Relaxed structures: Pm-3m HoMg(100) on P-6m2 WC(10-10)

5 cells of HoMg(100) on 9 of WC(10-10), with [02-1] along [0001]; the film is strained by +3.5% and +1.0% in the plane and −2.5% along its normal. The learned potential PET-MAD placed the film on the substrate, for up to three pairs of terminations. DFT then relaxed up to 6 Å on each side of the interface, with the rest of the substrate held and the rest of the film rigid, and the same atoms of each slab alone.

The interface (45 C, 20 Ho, 20 Mg and 45 W atoms), relaxed in r2SCAN+rVV10:
130
Lattice="8.4986 0 0 0 8.7147 0 0 0 40.32" pbc="T T F"
W 2.83 0 7.195
W 5.663 0 7.195
W 8.496 0 7.195
W 2.83 2.904 7.195
W 5.663 2.904 7.195
W 8.496 2.904 7.195
W 2.83 5.809 7.195
W 5.663 5.809 7.195
W 8.496 5.809 7.195
C 1.413 1.452 7.921
C 4.246 1.452 7.921
C 7.079 1.452 7.921
C 1.413 4.357 7.921
C 4.246 4.357 7.921
C 7.079 4.357 7.921
C 1.413 7.262 7.921
C 4.246 7.262 7.921
C 7.079 7.262 7.921
W 2.831 1.452 9.626
W 5.664 1.452 9.626
W 8.497 1.452 9.626
W 2.831 4.357 9.626
W 5.664 4.357 9.626
W 8.497 4.357 9.626
W 2.831 7.262 9.626
W 5.664 7.262 9.626
W 8.497 7.262 9.626
C 1.411 0 10.482
C 4.244 0 10.482
C 7.077 0 10.482
C 1.411 2.905 10.482
C 4.244 2.905 10.482
C 7.077 2.905 10.482
C 1.411 5.81 10.482
C 4.244 5.81 10.482
C 7.077 5.81 10.482
W 0 0 12.156
W 2.833 0 12.156
W 5.666 0 12.156
W 0 2.905 12.156
W 2.833 2.905 12.156
W 5.666 2.905 12.156
W 0 5.81 12.156
W 2.833 5.81 12.156
W 5.666 5.81 12.156
C 1.416 1.452 12.995
C 4.249 1.452 12.995
C 7.082 1.452 12.995
C 1.416 4.357 12.995
C 4.249 4.357 12.995
C 7.082 4.357 12.995
C 1.416 7.262 12.995
C 4.249 7.262 12.995
C 7.082 7.262 12.995
W 2.831 1.449 14.673
W 5.667 1.448 14.672
W -0.001 1.455 14.679
W 0 4.35 14.678
W 2.831 4.356 14.671
W 5.666 4.362 14.673
W 2.835 7.258 14.672
W 5.665 7.264 14.679
W 8.497 7.261 14.669
C 4.245 0 15.509
C 7.073 0.003 15.522
C 1.409 2.899 15.525
C 4.243 2.902 15.491
C 7.095 2.908 15.523
C 1.421 5.805 15.502
C 4.257 5.807 15.508
C 7.074 5.811 15.51
C 1.422 8.706 15.504
W 5.652 2.881 17.136
W 8.492 5.834 17.145
W 0.016 8.712 17.148
W 5.651 0.009 17.218
W 2.843 2.92 17.169
W 2.835 5.791 17.187
W 5.681 5.797 17.225
W 2.83 8.698 17.207
W 8.494 2.904 17.268
C 4.245 7.248 17.84
C 1.447 4.33 17.949
C 4.298 4.36 17.947
C 1.413 7.213 17.946
C 1.381 1.411 17.971
C 4.202 1.469 17.968
C 7.03 1.476 18.037
C 7.08 7.306 17.999
C 7.139 4.386 18.065
Ho 7.62 0.113 19.919
Ho 5.863 3.461 19.877
Ho 0.57 5.206 19.906
Ho 2.494 1.761 19.963
Ho 4.151 6.996 20.053
Mg 5.032 0.863 21.927
Mg 8.389 2.645 21.93
Mg 3.257 4.398 21.901
Mg 6.673 6.123 21.942
Mg 1.598 7.829 21.919
Ho 7.546 0.009 23.68
Ho 2.446 1.74 23.66
Ho 5.822 3.513 23.653
Ho 0.746 5.237 23.676
Ho 4.133 6.978 23.692
Mg 4.989 0.881 25.455
Mg 8.388 2.624 25.455
Mg 3.289 4.367 25.455
Mg 6.688 6.11 25.455
Mg 1.589 7.853 25.455
Ho 7.538 0.01 27.29
Ho 2.439 1.753 27.29
Ho 5.838 3.495 27.29
Ho 0.739 5.239 27.29
Ho 4.139 6.981 27.29
Mg 4.99 0.881 29.128
Mg 8.39 2.624 29.128
Mg 3.291 4.367 29.128
Mg 6.69 6.11 29.128
Mg 1.591 7.853 29.128
Ho 7.538 0.007 31.01
Ho 2.439 1.75 31.01
Ho 5.838 3.493 31.01
Ho 0.739 5.236 31.01
Ho 4.139 6.979 31.01
Mg 4.991 0.877 32.919
Mg 8.391 2.62 32.919
Mg 3.292 4.363 32.919
Mg 6.691 6.106 32.919
Mg 1.592 7.849 32.919

The strained slab of Pm-3m HoMg(100) alone (20 Ho and 20 Mg atoms), relaxed in r2SCAN+rVV10:
40
Lattice="8.4986 0 0 0 8.7147 0 0 0 26.88" pbc="T T F"
Ho 2.436 1.732 7.142
Ho 5.836 3.475 7.142
Ho 0.737 5.218 7.142
Ho 4.136 6.961 7.142
Ho 7.535 8.704 7.142
Mg 4.986 0.86 8.87
Mg 8.385 2.603 8.87
Mg 3.286 4.346 8.87
Mg 6.685 6.089 8.87
Mg 1.586 7.832 8.87
Ho 2.436 1.732 10.662
Ho 5.836 3.475 10.662
Ho 0.736 5.218 10.662
Ho 4.136 6.96 10.662
Ho 7.535 8.704 10.662
Mg 4.986 0.86 12.473
Mg 8.385 2.603 12.473
Mg 3.286 4.346 12.473
Mg 6.686 6.089 12.473
Mg 1.586 7.832 12.473
Ho 2.436 1.732 14.308
Ho 5.836 3.474 14.308
Ho 0.737 5.218 14.308
Ho 4.136 6.96 14.308
Ho 7.535 8.703 14.308
Mg 4.988 0.86 16.145
Mg 8.387 2.603 16.145
Mg 3.288 4.346 16.145
Mg 6.688 6.089 16.145
Mg 1.588 7.832 16.145
Ho 2.436 1.729 18.027
Ho 5.836 3.472 18.027
Ho 0.737 5.215 18.027
Ho 4.136 6.958 18.027
Ho 7.535 8.701 18.027
Mg 4.989 0.856 19.937
Mg 8.388 2.599 19.937
Mg 3.289 4.342 19.937
Mg 6.688 6.085 19.937
Mg 1.589 7.828 19.937

The interface (45 C, 20 Ho, 20 Mg and 45 W atoms), relaxed in r2SCAN+rVV10:
130
Lattice="8.4986 0 0 0 8.7147 0 0 0 40.32" pbc="T T F"
W 2.83 0 7.381
W 5.663 0 7.381
W 8.496 0 7.381
W 2.83 2.904 7.381
W 5.663 2.904 7.381
W 8.496 2.904 7.381
W 2.83 5.809 7.381
W 5.663 5.809 7.381
W 8.496 5.809 7.381
C 1.413 1.452 8.107
C 4.246 1.452 8.107
C 7.079 1.452 8.107
C 1.413 4.357 8.107
C 4.246 4.357 8.107
C 7.079 4.357 8.107
C 1.413 7.262 8.107
C 4.246 7.262 8.107
C 7.079 7.262 8.107
W 2.831 1.452 9.812
W 5.664 1.452 9.812
W 8.497 1.452 9.812
W 2.831 4.357 9.812
W 5.664 4.357 9.812
W 8.497 4.357 9.812
W 2.831 7.262 9.812
W 5.664 7.262 9.812
W 8.497 7.262 9.812
C 1.411 0 10.668
C 4.244 0 10.668
C 7.077 0 10.668
C 1.411 2.905 10.668
C 4.244 2.905 10.668
C 7.077 2.905 10.668
C 1.411 5.81 10.668
C 4.244 5.81 10.668
C 7.077 5.81 10.668
W 0 0 12.342
W 2.833 0 12.342
W 5.666 0 12.342
W 0 2.905 12.342
W 2.833 2.905 12.342
W 5.666 2.905 12.342
W 0 5.81 12.342
W 2.833 5.81 12.342
W 5.666 5.81 12.342
C 1.416 1.452 13.18
C 4.249 1.452 13.18
C 7.082 1.452 13.18
C 1.416 4.357 13.18
C 4.249 4.357 13.18
C 7.082 4.357 13.18
C 1.416 7.262 13.18
C 4.249 7.262 13.18
C 7.082 7.262 13.18
W 0.001 1.452 14.863
W 2.833 1.452 14.869
W 5.665 1.452 14.863
W 0 4.356 14.857
W 2.833 4.351 14.854
W 5.667 4.358 14.857
W 2.832 7.269 14.854
W 5.666 7.264 14.857
W 8.497 7.261 14.858
C 1.419 2.906 15.709
C 4.255 2.907 15.706
C 7.083 2.907 15.688
C 1.404 5.806 15.68
C 4.261 5.814 15.679
C 7.082 5.81 15.686
C 1.411 8.712 15.706
C 4.246 8.713 15.709
C 7.082 8.713 15.688
W 2.833 5.81 17.314
W 8.495 0.004 17.386
W 2.857 2.916 17.387
W 5.67 2.901 17.386
W 8.494 2.907 17.375
W 0.006 5.784 17.373
W 5.66 5.835 17.373
W 2.809 8.703 17.388
W 5.671 8.712 17.374
C 7.082 1.452 17.965
C 4.25 1.437 18.121
C 1.416 1.468 18.121
C 7.064 4.36 18.08
C 7.1 7.26 18.077
C 1.469 4.366 18.202
C 4.238 4.42 18.195
C 1.427 7.199 18.198
C 4.196 7.254 18.202
Mg 4.021 0.082 19.92
Mg 1.648 2.823 19.921
Mg 5.745 4.554 19.892
Mg 8.41 7.063 19.891
Mg 7.079 1.451 20.097
Ho 2.828 5.814 20.135
Ho 1.167 0.526 21.851
Ho 4.495 2.374 21.856
Ho 7.988 4.099 21.865
Ho 6.173 7.52 21.87
Mg 2.009 3.295 23.524
Mg 5.256 4.962 23.492
Mg 0.407 6.655 23.491
Mg 3.652 8.32 23.525
Mg 7.082 1.452 23.571
Ho 1.131 0.58 25.344
Ho 4.531 2.322 25.344
Ho 7.93 4.065 25.344
Ho 2.831 5.808 25.344
Ho 6.231 7.551 25.344
Mg 7.08 1.451 27.179
Mg 1.981 3.194 27.179
Mg 5.381 4.937 27.179
Mg 0.282 6.68 27.179
Mg 3.681 8.423 27.179
Ho 1.129 0.58 29.052
Ho 4.528 2.323 29.052
Ho 7.928 4.066 29.052
Ho 2.828 5.809 29.052
Ho 6.228 7.552 29.052
Mg 7.082 1.453 30.914
Mg 1.983 3.196 30.914
Mg 5.383 4.939 30.914
Mg 0.284 6.682 30.914
Mg 3.683 8.425 30.914
Ho 1.132 0.577 32.707
Ho 4.532 2.32 32.707
Ho 7.931 4.063 32.707
Ho 2.832 5.806 32.707
Ho 6.231 7.549 32.707

The strained slab of Pm-3m HoMg(100) alone (20 Ho and 20 Mg atoms), relaxed in r2SCAN+rVV10:
40
Lattice="8.4986 0 0 0 8.7147 0 0 0 26.88" pbc="T T F"
Mg 7.079 1.449 7.021
Mg 1.98 3.192 7.021
Mg 5.379 4.935 7.021
Mg 0.28 6.678 7.021
Mg 3.679 8.421 7.021
Ho 1.13 0.578 8.959
Ho 4.529 2.321 8.959
Ho 7.928 4.064 8.959
Ho 2.829 5.806 8.959
Ho 6.229 7.549 8.959
Mg 7.078 1.449 10.781
Mg 1.979 3.192 10.781
Mg 5.379 4.935 10.781
Mg 0.28 6.678 10.781
Mg 3.679 8.421 10.781
Ho 1.129 0.578 12.573
Ho 4.529 2.321 12.573
Ho 7.928 4.064 12.573
Ho 2.829 5.807 12.573
Ho 6.228 7.55 12.573
Mg 7.078 1.449 14.408
Mg 1.979 3.192 14.408
Mg 5.378 4.935 14.408
Mg 0.279 6.678 14.408
Mg 3.679 8.421 14.408
Ho 1.126 0.578 16.281
Ho 4.526 2.321 16.281
Ho 7.925 4.064 16.281
Ho 2.826 5.807 16.281
Ho 6.226 7.55 16.281
Mg 7.08 1.452 18.142
Mg 1.981 3.195 18.142
Mg 5.38 4.938 18.142
Mg 0.281 6.681 18.142
Mg 3.681 8.423 18.142
Ho 1.13 0.576 19.936
Ho 4.529 2.319 19.936
Ho 7.929 4.062 19.936
Ho 2.83 5.805 19.936
Ho 6.229 7.548 19.936
